Relaxed crystal structures

NaPF6 (I4/m), relaxed in r2SCAN:
{"group": "I4/m", "cell": {"a": 5.387, "c": 7.761}, "sites": [["Na", "2b", 0, 0, 0.5], ["P", "2a", 0, 0, 0], ["F", "4e", 0, 0, 0.208], ["F", "8h", 0.2568, 0.1545, 0]]}

NaPF6 (P-31c), relaxed in r2SCAN:
{"group": "P-31c", "cell": {"a": 4.964, "c": 9.339}, "sites": [["Na", "2c", "1/3", "2/3", 0.25], ["P", "2b", 0, 0, 0], ["F", "12i", 0.2633, 0.2681, 0.1]]}

NaPF6 (P63/m), relaxed in r2SCAN:
{"group": "P6_3/m", "cell": {"a": 4.929, "c": 9.595}, "sites": [["Na", "2c", "1/3", "2/3", 0.25], ["P", "2b", 0, 0, 0], ["F", "12i", 0.2625, 0.2721, 0.0974]]}

KPF6 (P63/m), relaxed in r2SCAN:
{"group": "P6_3/m", "cell": {"a": 5.175, "c": 9.612}, "sites": [["K", "2c", "1/3", "2/3", 0.25], ["P", "2b", 0, 0, 0], ["F", "12i", 0.2904, 0.1876, 0.0972]]}

NaPF6 (P21/c), relaxed in r2SCAN:
{"group": "P2_1/n", "cell": {"a": 5.156, "b": 5.415, "c": 7.484, "beta": 90.65}, "sites": [["P", "2a", 0, 0, 0], ["Na", "2d", 0, 0, 0.5], ["F", "4e", 0.1045, 0.0228, 0.2037], ["F", "4e", 0.1478, 0.2534, -0.05], ["F", "4e", -0.2557, 0.1557, 0.0514]]}
